Relaxed surfaces of V2Li5N20Nb3Al10 (P21)

Miller indices refer to the conventional cell with roughly a = 6.4 Å, b = 5.0 Å, c = 28.1 Å, beta = 96.2°. A slab's termination, or an adsorbate's site, needn't be the most stable one. Unless it was free, the lattice is the bulk crystal's, which may come from another functional.

A (001) slab (20 Al, 10 Li, 40 N, 6 Nb and 4 V atoms), relaxed in r2SCAN:
80
Lattice="4.9833 0 0 0 6.3673 0 0 0 41.1319" pbc="T T F"
N 3.287 1.502 7.427
V 0.01 1.468 7.587
N 2.911 4.573 7.613
Li 4.895 4.725 7.713
N 0.504 2.93 8.369
Nb 2.578 3.081 8.479
Li 2.575 6.267 8.46
N 0.489 0.106 8.573
N 2.977 3.213 10.44
Nb 0.017 0.094 10.513
Li 0.038 3.141 10.505
N 3.078 6.34 10.566
N 0.559 4.854 11.356
Nb 2.517 4.729 11.472
Li 2.574 1.621 11.593
N 0.493 1.544 11.697
V 0.001 1.534 13.449
Li 0.032 4.705 13.381
N 2.904 4.691 13.408
N 3.191 1.525 13.572
N 0.599 0.085 14.347
Al 2.496 3.112 14.337
Al 2.494 6.295 14.323
N 0.602 2.977 14.35
N 3.058 3.123 16.14
Al 4.96 3.101 16.13
N 3.056 6.289 16.131
Al 4.96 6.316 16.125
N 0.562 1.524 17.021
Al 2.466 1.521 17.001
N 0.564 4.709 16.972
Al 2.471 4.708 17.001
N 3.052 1.523 18.805
Al 4.959 1.524 18.805
N 3.053 4.708 18.799
Al 4.96 4.709 18.784
N 0.561 3.121 19.661
Al 2.468 3.118 19.669
N 0.561 6.295 19.663
Al 2.468 6.297 19.671
N 3.052 3.121 21.469
Al 4.96 3.12 21.461
N 3.052 6.295 21.471
Al 4.96 6.298 21.463
N 0.56 1.526 22.327
Al 2.468 1.525 22.326
N 0.561 4.708 22.333
Al 2.469 4.708 22.348
N 3.053 1.525 24.111
Al 4.958 1.528 24.131
Al 4.962 4.709 24.131
N 3.055 4.707 24.16
N 0.565 3.128 25.001
Al 2.468 3.1 25.006
N 0.566 6.294 24.992
Al 2.468 6.315 25.002
N 3.093 0.073 26.781
N 3.091 2.965 26.784
Al 0.003 3.121 26.809
Al 0.004 6.305 26.795
N 0.7 1.524 27.56
V 2.492 1.515 27.683
N 0.413 4.725 27.724
Li 2.523 4.712 27.751
N 2.985 1.505 29.435
Li 0.082 1.428 29.539
Nb 0.025 4.688 29.66
N 3.051 4.563 29.776
Nb 2.509 2.955 30.619
N 0.586 3.077 30.566
Li 2.53 6.276 30.626
N 0.486 6.203 30.692
N 2.981 2.943 32.559
Li 0.083 3.15 32.672
Nb 0.086 6.336 32.653
N 2.996 0.119 32.762
Li 2.403 4.692 33.419
V 2.502 1.581 33.545
N 0.419 4.843 33.519
N 0.796 1.547 33.705

A (101) slab (40 Al, 20 Li, 80 N, 12 Nb and 8 V atoms), relaxed in r2SCAN:
160
Lattice="4.9833 0 0 0 29.439 0 0 0 27.0433" pbc="T T F"
Nb 2.579 23.017 7.248
N 0.663 23.189 7.194
N 0.575 8.912 7.573
Al 2.329 8.82 7.84
Li 2.53 26.436 7.979
N 3.09 7.191 8.144
N 0.541 26.382 8.059
Li 0.048 21.47 8.189
N 2.923 21.528 8.222
Al 4.876 7.421 8.284
N 0.576 11.966 8.281
N 3.103 24.494 8.306
N 0.499 0.034 8.464
Li 2.512 0.173 8.517
Al 2.327 11.92 8.478
Nb 0.107 24.621 8.492
N 3.063 10.26 8.74
Al 4.969 10.291 8.693
N 0.576 15.03 8.915
N 0.456 3.296 8.976
Li 2.457 3.463 9.112
Al 2.327 14.984 9.119
V 0.032 27.907 9.056
N 3.221 27.855 9.151
Al 4.974 13.345 9.339
N 3.069 13.323 9.408
N 0.575 18.121 9.506
Nb 0.056 1.675 9.61
Al 2.333 18.074 9.713
N 3.03 1.642 9.863
V 2.476 6.756 9.851
N 0.671 6.892 9.851
Al 4.973 16.43 9.94
N 3.068 16.411 10.007
Al 2.475 21.167 9.986
N 0.588 21.168 10.098
Li 0.086 4.838 10.186
N 2.956 5.152 10.348
N 0.475 24.116 10.348
Li 2.621 24.313 10.445
N 0.552 9.875 10.535
Al 2.448 9.848 10.569
N 3.063 19.482 10.614
Al 4.958 19.463 10.601
N 0.607 27.659 10.761
N 3.085 8.118 10.92
Nb 2.537 27.656 10.958
Al 4.98 8.155 11.135
V 4.977 22.545 11.109
Al 2.446 12.945 11.22
N 0.552 12.964 11.177
N 3.187 22.433 11.185
N 0.736 1.423 11.478
V 2.473 1.369 11.535
Li 0.076 25.813 11.569
N 3.049 11.218 11.728
Al 4.964 11.242 11.711
N 2.976 25.885 11.693
N 0.551 16.071 11.789
Al 2.447 16.067 11.825
N 2.959 29.124 12.116
Nb 2.516 4.511 12.184
N 0.583 4.655 12.286
N 3.046 14.35 12.326
Al 4.958 14.352 12.319
Li 0.09 29.113 12.304
N 0.555 19.159 12.404
Al 2.453 19.188 12.411
N 2.987 2.739 12.676
N 0.603 22.198 12.792
Li 0.075 2.671 12.91
N 0.423 7.843 12.921
Li 2.526 7.76 12.941
N 3.045 17.46 12.942
Al 4.953 17.453 12.934
Al 2.492 22.26 12.938
N 3.072 5.841 13.476
Nb 0.022 5.997 13.537
N 0.564 10.921 13.482
Al 2.462 10.906 13.527
Al 4.954 20.57 13.516
Nb 2.513 25.478 13.506
N 3.055 20.555 13.561
N 0.58 25.634 13.568
Al 0.001 9.216 14.105
N 0.553 14.016 14.102
Al 2.462 14.023 14.109
N 2.915 23.632 14.123
Li 0.035 23.715 14.102
Li 2.566 28.805 14.133
N 3.095 9.278 14.251
N 0.495 28.737 14.368
N 3.047 12.317 14.639
Al 4.945 12.287 14.632
Li 2.582 2.363 14.739
N 0.554 17.125 14.718
Al 2.466 17.123 14.724
N 3.075 26.821 14.757
N 0.468 2.351 14.928
Nb 0.025 26.965 14.859
Al 4.938 15.409 15.219
N 0.484 5.59 15.35
N 3.042 15.405 15.255
Al 2.473 20.234 15.332
N 0.557 20.258 15.315
V 4.964 0.668 15.508
Li 2.567 5.663 15.474
N 3.227 0.614 15.565
Al 4.938 18.53 15.823
V 2.485 8.931 15.934
N 0.695 9.043 15.858
N 3.043 18.511 15.866
Al 2.488 23.321 15.908
Nb 0.046 3.819 16.085
N 0.593 23.357 16.123
N 3.099 3.817 16.282
N 0.571 11.994 16.429
Al 2.467 12.012 16.442
N 3.044 21.6 16.508
Al 4.939 21.628 16.474
Li 0.129 7.163 16.599
N 2.967 7.36 16.696
N 0.464 26.324 16.695
N 3.079 10.307 16.946
Li 2.578 26.638 16.857
N 0.577 15.064 17.036
Al 4.966 10.309 17.057
Al 2.481 15.045 17.103
N 0.538 0.395 17.18
N 3.163 24.583 17.192
V 4.968 24.72 17.192
Al 4.824 13.402 17.331
Nb 2.548 0.362 17.433
N 3.067 13.355 17.537
N 0.577 18.153 17.636
Al 2.482 18.13 17.705
N 0.73 3.621 17.892
Al 4.819 16.492 17.924
Li 4.948 28.013 17.931
V 2.524 3.569 17.987
N 3.068 16.446 18.129
N 2.948 28.18 18.068
N 0.571 21.216 18.304
Al 2.477 21.185 18.351
Li 0.02 1.864 18.527
N 2.991 2.003 18.579
Nb 2.599 6.855 18.551
Al 4.819 19.556 18.565
N 0.612 6.981 18.738
N 0.432 9.948 18.821
N 3.067 19.51 18.762
Al 2.385 24.055 18.76
Li 2.54 10.006 18.854
N 0.598 24.284 18.899
N 3.033 5.094 18.984
Li 0.038 5.04 19.064
Al 4.82 22.655 19.203
N 3.066 22.564 19.471
N 3.155 8.286 19.85
Nb 0.087 8.459 19.795

A (10-3) slab (40 Al, 20 Li, 80 N, 12 Nb and 8 V atoms), relaxed in r2SCAN with the first 80 atoms held:
160
Lattice="4.9833 0 0 0 32.1819 0 0 0 24.235" pbc="T T F"
N 3.185 17.392 10.093
N 3.05 11.27 10.24
Al 4.958 11.284 10.248
N 3.055 14.364 10.19
Al 4.957 14.387 10.179
V 4.979 17.497 10.161
N 3.064 20.775 10.212
Nb 0.028 27.511 10.223
N 3.058 30.841 10.182
N 3.087 2.043 10.26
N 3.051 5.078 10.349
Al 4.955 5.062 10.342
N 3.05 8.163 10.281
Al 4.957 8.17 10.289
N 3.071 27.371 10.323
Nb 0.011 30.89 10.339
Al 4.982 1.95 10.385
Nb 0.017 20.773 10.364
Li 0.062 24.203 10.418
N 2.964 24.361 10.366
N 0.598 15.993 10.958
N 0.483 19.017 11.037
Al 2.468 12.828 11.137
Al 2.491 15.931 11.078
N 0.483 29.199 11.098
N 0.558 6.625 11.241
Al 2.465 6.625 11.24
N 0.558 9.731 11.184
Al 2.465 9.721 11.181
N 0.561 12.855 11.153
Li 2.569 19.072 11.157
Li 2.544 22.57 11.218
V 2.497 25.907 11.199
N 0.714 25.997 11.163
Li 2.537 29.215 11.212
Li 2.518 0.339 11.298
N 0.414 0.365 11.326
N 0.562 3.511 11.293
Al 2.465 3.516 11.266
N 0.494 22.42 11.325
N 3.053 12.791 12.942
N 2.906 15.937 12.909
Li 0.026 15.962 12.937
N 2.986 26.063 12.91
N 3.049 9.676 12.994
Al 4.956 9.677 12.995
Al 4.957 12.785 12.969
Li 0.045 19.268 13.023
V 0.005 22.577 13.036
Li 0.052 25.913 13.017
N 3.052 3.447 13.082
Al 4.959 3.473 13.098
N 3.05 6.571 13.051
Al 4.957 6.58 13.054
N 2.975 19.284 13.137
N 3.206 22.487 13.072
Li 0.077 29.411 13.078
Al 4.983 0.371 13.157
N 2.974 29.466 13.198
N 3.089 0.309 13.277
Li 2.554 24.28 13.817
Al 2.465 8.132 13.946
N 0.559 11.223 13.886
Al 2.463 11.239 13.893
Al 2.491 14.352 13.85
Nb 2.502 17.593 13.896
N 0.579 21.112 13.912
N 0.472 24.122 13.869
Nb 2.509 27.71 13.871
N 0.563 1.937 14.045
N 0.559 5.032 13.995
Al 2.466 5.018 13.987
N 0.558 8.138 13.954
N 0.595 14.258 13.975
Nb 2.519 20.972 14.012
N 0.573 27.708 14.023
Al 2.466 1.914 14.056
N 0.566 17.642 14.053
V 2.488 30.986 14.074
N 0.694 31.091 14.142
N 2.954 29.441 7.33
N 3.301 25.832 7.357
V 0.03 25.948 7.435
Li 4.93 29.334 7.436
N 3.067 15.959 7.492
Li 0.007 0.448 7.613
N 3.005 0.582 7.627
N 3.077 9.7 7.618
N 3.072 12.814 7.568
N 2.929 19.209 7.558
Li 4.944 19.177 7.561
Li 0.019 22.616 7.613
N 3.003 22.657 7.631
N 3.097 3.51 7.689
N 3.073 6.591 7.661
Al 4.823 12.813 7.745
Al 4.822 6.612 7.846
Al 4.825 9.711 7.809
Al 4.819 15.949 7.75
Al 4.864 3.497 7.924
Li 2.617 27.701 8.124
N 0.623 24.482 8.21
N 0.584 14.367 8.347
Al 2.49 14.399 8.298
Al 2.5 17.539 8.266
N 0.47 27.392 8.287
Nb 2.518 30.907 8.286
Al 2.494 8.162 8.412
N 0.589 11.268 8.42
Al 2.495 11.272 8.366
N 0.602 17.459 8.426
Nb 2.515 20.821 8.352
Nb 2.612 24.292 8.426
V 2.501 1.97 8.512
N 0.589 5.078 8.51
Al 2.489 5.08 8.498
N 0.591 8.162 8.461
N 0.548 20.911 8.512
N 0.527 30.942 8.493
N 0.665 2.044 8.606
N 3.157 14.258 15.629
N 3.08 11.223 15.725
Al 4.981 11.221 15.737
V 0.009 14.332 15.723
N 3.019 17.542 15.742
N 3.04 27.573 15.723
N 3.081 5.034 15.815
Al 0.003 8.14 15.823
N 3.082 8.139 15.774
Nb 0.12 24.191 15.809
N 3.094 31.024 15.809
N 3.076 1.934 15.888
Al 4.982 1.902 15.937
Al 0.004 5.029 15.869
Nb 0.027 17.576 15.949
N 2.961 21.091 15.948
Nb 0.024 27.662 15.883
N 3.115 24.001 16.025
Al 0.009 30.945 15.969
Li 0.126 20.782 16.111
Al 2.372 12.804 16.311
Al 2.334 6.591 16.426
Al 2.33 9.69 16.389
Al 2.327 0.352 16.485
Al 2.331 3.489 16.49
N 0.606 12.791 16.546
N 0.585 6.602 16.617
N 0.582 9.711 16.574
N 0.513 15.719 16.608
Li 2.498 15.853 16.622
N 0.512 25.826 16.604
Li 2.511 25.867 16.622
N 0.575 0.342 16.743
N 0.58 3.488 16.667
N 0.438 29.274 16.677
Li 2.452 29.306 16.674
Li 2.438 19.149 16.799
V 2.522 22.535 16.8
N 0.463 19.042 16.905
N 0.809 22.651 16.878

A (100) slab (40 Al, 20 Li, 80 N, 12 Nb and 8 V atoms), relaxed in r2SCAN:
160
Lattice="4.9833 0 0 0 28.0585 0 0 0 29.3812" pbc="T T F"
Nb 2.576 22.488 6.984
N 0.655 22.676 6.964
Li 0.034 20.809 7.582
N 2.916 20.832 7.615
N 3.103 23.708 8.335
Li 2.53 25.672 8.434
Nb 0.102 23.79 8.539
N 0.54 25.603 8.497
N 0.586 11.883 8.726
N 3.075 10.107 8.928
Al 2.344 11.741 8.924
Al 4.834 10.299 9.077
Al 2.487 19.968 9.214
N 0.596 20.016 9.325
N 0.498 0.476 9.561
Li 2.509 0.598 9.647
N 3.067 18.253 9.553
Al 4.824 18.418 9.785
V 0.032 26.877 9.802
N 3.222 26.804 9.884
N 0.579 14.747 10.03
N 3.061 12.978 10.115
Al 4.968 13.021 10.065
Al 2.34 14.672 10.212
N 0.478 22.868 10.234
Li 2.625 23.034 10.368
N 0.565 9.338 10.503
Al 2.469 9.311 10.481
V 4.98 21.177 10.638
N 3.204 21.029 10.674
N 0.453 3.567 10.755
N 3.082 7.565 10.78
Li 2.459 3.707 10.926
Nb 0.055 1.845 11.024
Al 4.862 7.707 10.974
N 0.567 17.576 11.241
Al 2.461 17.601 11.164
N 3.029 1.757 11.261
N 3.059 15.816 11.444
Al 4.953 15.799 11.397
N 0.609 26.259 11.41
Nb 2.54 26.214 11.604
N 0.55 12.221 11.78
Al 2.454 12.208 11.811
Li 0.078 24.277 11.796
N 2.977 24.318 11.928
N 3.042 10.426 11.967
Al 4.947 10.451 12.023
N 0.606 20.448 12.197
Li 0.085 4.824 12.266
V 2.48 6.799 12.34
N 0.669 6.924 12.387
Al 2.503 20.476 12.357
N 2.952 5.114 12.487
N 3.056 18.681 12.644
Al 4.954 18.714 12.653
V 2.474 1.129 12.834
N 0.736 1.191 12.79
N 2.959 27.413 13.039
N 0.552 15.105 13.088
Al 2.453 15.105 13.1
N 3.045 13.299 13.231
Al 4.955 13.305 13.227
Li 0.092 27.357 13.224
N 0.558 9.681 13.642
Al 2.462 9.662 13.612
Nb 2.516 23.512 13.603
N 3.09 7.886 13.682
N 0.584 23.65 13.699
N 2.918 21.57 13.805
Li 0.039 21.655 13.82
Al 4.976 7.866 13.903
Nb 2.52 4.08 14.133
N 2.986 2.238 14.23
N 0.585 4.196 14.268
N 0.559 18.014 14.311
Al 2.466 17.993 14.291
Li 0.076 2.114 14.449
N 3.047 16.197 14.515
Al 4.951 16.205 14.504
Al 2.459 12.546 14.877
N 0.555 12.554 14.866
Li 2.568 26.636 14.932
N 3.051 10.737 15.07
Al 4.958 10.757 15.09
N 3.076 24.554 15.113
Nb 0.028 24.67 15.248
N 0.494 26.513 15.151
Al 2.484 20.885 15.478
Li 2.53 7.095 15.561
N 0.427 7.18 15.577
N 3.075 5.101 15.682
N 3.049 19.07 15.74
N 0.598 20.864 15.699
Nb 0.025 5.239 15.778
Al 4.953 19.088 15.77
Li 2.584 1.393 16.157
Al 2.464 15.445 16.155
N 0.553 15.452 16.15
N 0.467 1.338 16.342
N 3.044 13.646 16.294
Al 4.945 13.646 16.281
V 4.965 27.621 16.547
N 3.227 27.559 16.591
Al 2.462 10.036 16.729
N 0.564 10.07 16.737
N 0.46 23.637 16.894
Al 0.011 8.275 17.025
N 3.161 21.826 16.995
V 4.972 21.952 17.041
Li 2.577 23.927 17.115
N 3.097 8.302 17.184
N 0.55 18.325 17.414
Al 2.455 18.3 17.358
N 0.485 4.432 17.453
Li 2.57 4.474 17.585
N 3.041 16.529 17.602
Al 4.945 16.542 17.57
Nb 0.048 2.537 17.777
N 0.567 12.934 17.937
N 3.101 2.492 17.971
Al 2.462 12.951 17.984
N 3.059 11.174 18.14
N 0.538 26.994 18.121
Al 4.952 11.149 18.217
Al 2.371 21.043 18.407
Nb 2.547 26.905 18.357
Li 4.951 25.044 18.455
N 0.59 21.186 18.602
N 2.944 25.184 18.626
V 2.488 7.574 18.743
N 0.713 7.721 18.707
N 3.057 19.412 18.878
Al 4.961 19.44 18.9
Li 0.133 5.717 19.014
N 2.969 5.883 19.147
Al 4.832 14.079 19.169
Al 2.476 15.73 19.317
N 0.57 15.773 19.266
N 3.071 14.004 19.351
N 0.73 1.946 19.497
V 2.524 1.873 19.58
Al 2.333 10.333 19.596
Li 0.018 0.094 19.735
N 2.99 0.216 19.82
N 0.575 10.497 19.829
N 3.088 8.734 20.056
Al 4.979 8.783 20.167
Al 2.342 18.452 20.304
Al 4.836 17.01 20.457
N 0.583 18.643 20.453
N 3.078 16.868 20.655
Nb 2.594 4.96 20.843
Li 0.038 3.079 20.947
N 3.031 3.147 20.884
N 0.612 5.043 21.046
N 0.425 7.919 21.766
Li 2.525 7.942 21.799
N 3.146 6.074 22.417
Nb 0.084 6.262 22.397

A (10-2) slab (40 Al, 20 Li, 80 N, 12 Nb and 8 V atoms), relaxed in r2SCAN with the first 84 atoms held:
160
Lattice="4.9833 0 0 0 29.5261 0 0 0 29.2816" pbc="T T F"
N 0.559 7.873 11.611
Al 2.466 7.857 11.606
Li 2.544 22.494 11.62
Al 4.983 3.137 11.658
N 3.089 3.099 11.788
N 0.494 22.367 11.753
N 3.055 14.241 12.144
Al 4.957 14.261 12.128
N 0.483 18.97 12.106
Li 0.077 0.036 12.169
N 0.563 4.842 12.238
Li 2.569 19.047 12.213
N 2.974 0.112 12.276
Al 2.466 4.822 12.254
N 0.598 15.984 12.594
N 2.986 26.242 12.63
Al 2.491 15.946 12.724
N 3.05 11.21 12.771
Al 4.958 11.225 12.777
Li 0.052 26.115 12.762
V 2.488 1.769 12.853
N 0.694 1.886 12.9
Nb 2.509 28.04 13.266
N 3.05 8.166 13.393
Al 4.957 8.174 13.398
N 0.561 12.938 13.372
Al 2.468 12.909 13.361
V 0.005 22.84 13.405
N 0.573 28.066 13.415
N 3.206 22.759 13.457
N 0.472 24.514 13.934
Li 2.554 24.66 13.854
N 3.051 5.148 14.036
Al 4.955 5.131 14.032
N 0.558 9.875 13.986
Al 2.465 9.865 13.985
Li 0.045 19.588 14.01
N 2.975 19.625 14.119
N 3.087 2.15 14.516
Li 0.026 16.324 14.544
N 2.906 16.294 14.521
N 0.579 21.566 14.539
N 0.558 6.835 14.623
Al 2.465 6.834 14.621
Al 4.982 2.081 14.655
Nb 2.519 21.447 14.663
N 3.053 13.209 15.141
N 3.058 28.337 15.071
Al 2.465 3.785 15.229
Al 4.957 13.209 15.168
Nb 2.502 18.105 15.181
Nb 0.011 28.415 15.217
N 0.562 3.785 15.256
N 0.566 18.183 15.326
Al 2.491 14.913 15.742
Nb 0.028 25.073 15.734
N 3.049 10.159 15.775
Al 4.956 10.16 15.776
N 0.414 0.701 15.877
Li 2.518 0.67 15.853
N 0.595 14.844 15.882
N 3.071 24.954 15.858
N 0.483 26.895 16.278
N 3.05 7.119 16.411
Al 4.957 7.129 16.412
N 0.559 11.846 16.362
Al 2.463 11.863 16.365
Li 2.537 26.933 16.387
Li 0.062 21.861 16.544
N 2.964 22.006 16.463
N 0.714 23.761 16.94
N 3.052 4.056 17.025
Al 4.959 4.085 17.036
N 0.558 8.828 17.005
Al 2.465 8.82 16.999
N 3.064 18.454 16.982
V 2.497 23.68 16.992
Nb 0.017 18.48 17.131
N 3.185 15.108 17.498
V 4.979 15.225 17.545
N 0.559 5.784 17.626
Al 2.466 5.769 17.621
Li 2.544 20.406 17.635
Al 4.983 1.048 17.673
N 3.287 25.086 7.11
V 0.031 25.218 7.195
N 0.481 26.774 7.766
Li 2.538 26.805 7.857
Li 0.027 21.905 8.01
N 3.012 21.911 7.997
N 0.629 23.87 8.171
Nb 2.609 23.702 8.408
N 2.937 18.535 8.651
Li 4.95 18.502 8.654
Nb 2.525 20.284 9.09
N 3.065 15.332 9.209
N 0.557 20.39 9.237
Al 4.817 15.383 9.47
Al 2.498 17.038 9.67
Nb 0.05 27.39 9.665
N 0.604 16.984 9.846
N 3.036 27.181 9.794
N 3.062 12.242 9.852
Al 4.813 12.289 10.025
N 2.946 24.19 10.241
N 0.444 29.064 10.176
N 0.58 13.916 10.33
Al 2.486 13.946 10.276
Li 2.463 29.09 10.325
N 3.049 9.188 10.5
Li 0.106 24.033 10.466
Al 4.797 9.262 10.668
Al 2.482 10.886 10.925
N 3.081 20.599 10.935
V 2.481 25.872 10.892
N 0.738 25.962 10.879
N 0.577 10.889 10.978
N 3.042 6.15 11.144
Nb 0.01 20.581 11.073
Al 4.792 6.238 11.302
N 3.198 17.216 11.5
V 4.971 17.343 11.554
N 0.501 20.145 17.703
N 3.09 0.956 17.818
N 0.512 16.756 18.13
Li 2.505 16.92 18.135
N 0.561 2.738 18.221
Al 2.45 2.689 18.184
N 3.082 12.176 18.169
Al 4.982 12.191 18.185
Li 0.121 27.327 18.265
N 2.944 27.415 18.434
Al 2.369 13.844 18.451
N 0.608 13.872 18.677
N 3.012 24.159 18.687
Al 0 9.176 18.843
N 3.08 9.157 18.795
Li 0.03 24.001 18.787
V 2.47 29.108 18.851
N 0.699 29.261 18.878
Al 2.329 10.804 19.107
N 0.581 10.851 19.288
N 3.075 6.113 19.411
Al 4.98 6.128 19.468
Nb 2.563 25.814 19.503
Al 2.329 7.764 19.723
N 0.602 25.77 19.71
N 0.581 7.805 19.911
N 3.062 3.064 20.003
Al 4.964 3.063 20.086
Al 2.321 4.704 20.328
N 3.069 0 20.548
N 0.571 4.743 20.52
Al 4.96 29.523 20.665
Al 2.309 1.626 20.874
N 0.558 1.667 21.148
N 3.113 26.082 21.386
Nb 0.057 26.251 21.476
N 0.404 28.01 21.672
Li 2.493 28.017 21.728

A (102) slab (40 Al, 20 Li, 80 N, 12 Nb and 8 V atoms), relaxed in r2SCAN with the first 62 atoms held:
160
Lattice="4.9833 0 0 0 32.0486 0 0 0 27.0142" pbc="T T F"
N 3.05 19.13 11.23
Al 4.958 19.144 11.223
Li 0.062 0.085 11.268
N 3.053 22.23 11.295
Al 4.957 22.25 11.314
Li 0.045 28.73 11.301
N 2.975 28.837 11.345
N 3.185 25.254 11.426
V 4.979 25.366 11.37
V 2.488 9.819 12.83
N 0.694 9.931 12.774
Li 2.554 3.051 12.932
N 0.483 6.348 12.855
Li 2.537 6.454 12.899
Al 2.465 12.934 12.886
N 0.562 12.955 12.905
Al 2.466 16.04 12.977
N 0.559 16.054 12.97
N 0.558 19.16 13.036
Al 2.465 19.153 13.042
N 0.472 3.015 13.094
N 0.559 22.246 13.125
Al 2.463 22.259 13.115
N 0.598 25.287 13.071
Li 2.544 31.992 13.082
Al 2.491 25.359 13.185
Nb 2.502 28.63 13.187
N 0.566 28.79 13.225
N 0.494 32.007 13.265
N 3.087 11.319 13.643
Li 0.077 8.16 13.68
N 2.974 8.291 13.693
Al 4.982 11.378 13.787
Nb 0.028 4.736 13.863
N 3.052 14.462 13.87
Al 4.959 14.489 13.855
N 3.05 17.586 13.926
Al 4.957 17.595 13.924
V 0.005 1.512 14.001
N 3.071 4.75 14.035
N 3.049 20.691 14.003
Al 4.956 20.692 14.004
N 3.206 1.497 14.097
N 3.055 23.797 14.083
Al 4.957 23.799 14.057
N 2.906 26.937 14.111
Li 0.026 26.975 14.104
N 3.064 30.213 14.115
Nb 0.017 30.342 14.194
Nb 2.509 7.978 15.547
N 0.714 4.775 15.645
N 0.573 8.108 15.626
Li 2.518 11.345 15.637
N 0.414 11.383 15.63
N 0.579 1.521 15.707
V 2.497 4.76 15.741
N 0.563 14.523 15.659
Al 2.466 14.522 15.685
N 0.558 17.63 15.738
Al 2.465 17.628 15.738
N 0.558 20.735 15.815
Al 2.465 20.725 15.817
N 0.624 25.397 7.431
Nb 2.555 25.213 7.474
N 0.492 31.822 7.468
Li 2.547 31.864 7.456
Li 2.526 28.64 7.559
N 0.533 28.711 7.669
Nb 0.068 1.462 8.18
N 3.138 1.575 8.345
N 3.115 26.866 8.286
Nb 0.084 26.981 8.449
V 0.012 30.273 8.36
N 3.209 30.253 8.444
Li 0.022 23.804 8.626
N 2.912 23.892 8.647
N 0.68 4.793 9.836
N 0.742 1.544 9.94
Nb 2.532 4.663 9.86
V 2.532 1.545 10.078
N 0.583 30.357 10.063
N 0.58 11.38 10.179
N 0.454 8.118 10.333
Li 2.474 8.148 10.303
N 0.574 14.522 10.283
N 0.456 26.821 10.347
Nb 2.517 30.372 10.259
Al 2.332 11.381 10.445
N 0.558 17.638 10.367
N 0.553 20.747 10.45
Al 2.47 23.806 10.444
Li 2.629 26.987 10.387
Al 2.324 14.512 10.467
Al 2.305 17.601 10.553
Al 2.311 20.702 10.629
N 0.583 23.869 10.562
N 3.069 6.198 10.769
N 2.979 3.084 10.87
N 2.967 0.052 10.991
Nb 0.113 6.441 10.962
Al 0.009 9.82 10.982
Al 0 12.929 11.013
Li 0.115 3.106 11.114
N 3.104 9.86 11.081
N 3.077 12.961 11.051
Al 4.975 16.05 11.1
N 3.071 16.055 11.146
Al 2.47 23.842 15.885
N 0.559 23.878 15.864
Al 2.482 26.973 15.927
Nb 2.565 1.56 15.98
N 0.588 27.057 16.109
N 0.479 30.066 16.087
Li 2.583 30.414 16.219
N 3.011 6.32 16.434
Li 0.025 6.417 16.584
N 3.023 9.514 16.573
Nb 0.012 9.693 16.64
Al 4.971 12.91 16.553
Al 4.939 16.034 16.553
N 3.05 16.079 16.593
Al 4.932 19.149 16.63
Li 0.014 3.252 16.696
N 3.004 3.349 16.702
N 3.103 13.069 16.653
N 3.046 19.168 16.658
N 3.045 22.278 16.726
Al 4.935 22.277 16.69
N 3.042 25.402 16.802
Al 4.936 25.418 16.773
N 3.163 28.464 16.925
V 4.967 28.593 16.902
Li 4.983 32.026 16.931
N 3.001 0.107 16.982
N 0.655 13 18.335
N 0.521 9.667 18.388
V 2.509 12.944 18.41
N 0.583 16.047 18.403
Li 2.514 9.818 18.547
Al 2.482 16.041 18.455
N 0.58 19.141 18.468
Al 2.481 19.13 18.538
N 0.578 22.254 18.53
Al 2.481 22.239 18.604
N 0.57 25.37 18.64
Al 2.387 28.249 18.571
Al 2.474 25.344 18.695
N 0.597 28.49 18.65
Al 4.858 14.456 19.012
Al 4.817 17.567 19.071
Al 4.817 20.673 19.127
N 3.077 11.589 19.188
Al 4.818 23.783 19.211
Li 0.086 11.315 19.313
N 3.101 14.502 19.269
N 3.068 17.575 19.272
N 3.069 20.678 19.329
Al 4.821 26.944 19.267
N 3.067 23.785 19.404
N 3.066 26.912 19.534
